Li4MgZnCd2As4 (I-42m)

This crystal was derived from Li2MgCdBi2 (P-4m2; itself a constructed crystal) by replacing Bi by As, then replacing 50% of the Mg by Zn in an ordered pattern.

How was it computed?
PBEsol: plane-wave DFT (VASP), gave the structure
HSE06: hybrid DFT (VASP), relaxed for itself
PET-MAD-S 1.6: machine-learned potential, relaxed for itself

Computing times, on virtual CPUs of a shared Intel Xeon server
Method | k-points | One run
PBEsol (VASP) | 5×5×5 | not given
r2SCAN (GPAW) | 5×5×5 | 9.3 min on 8 CPUs
HSEsol (VASP) | 3×3×3 | not given
HSE06 (VASP) | 3×3×3 | not given
PET-MAD-S 1.6 | n/a | under 1 s on 1 CPU
One run is the wall time to compute the 12-atom cell from scratch, at fixed geometry with those k-points, plus any analysis of its bands, orbitals and charges, which differs between methods. Semilocal runs correct the energies, forces and stresses of HSEsol (VASP) and HSE06 (VASP) for a coarse k-mesh, and a single run's time leaves them out.

The HSE06 k-mesh is coarse, which can put its gap about 0.05 eV off.

Where are the atoms?
{"space_group": "I-42m (No. 121)", "abc_angstrom": [6.137, 6.137, 12.232], "angles": [90, 90, 90], "sites": [["Li", "4c", 0, 0.5, 0], ["Li", "4e", 0, 0, 0.2454], ["Zn", "2a", 0, 0, 0], ["Mg", "2b", 0, 0, 0.5], ["Cd", "4d", 0, 0.5, 0.25], ["As", "8i", 0.2564, 0.2564, 0.3814]]}

What is known of its stability?
At 0 K, PBEsol finds no imaginary vibration at the zone centre, though BEEF-vdW in the program VASP finds it unstable, with imaginary vibration at the zone centre (down to 145i cm⁻¹).

What does the calculation predict?
Property | Method and value
Band gap (eV) | PBEsol gives 0.53, HSE06 gives 1.32
Formation energy (eV/atom) | PBEsol gives −0.537, HSE06 gives −0.660, PET-MAD-S 1.6 gives −0.678
Volume per atom (Å³) | PBEsol gives 19.20, HSE06 gives 19.53, PET-MAD-S 1.6 gives 19.42
Bulk modulus (GPa) | PBEsol gives 53, PET-MAD-S 1.6 gives 53
Harmonic-mean electron mass (m_e) | PBEsol gives 0.055, HSE06 gives 0.100

In PBEsol the gap is direct in this ordered cell; the valence edge is mainly As p.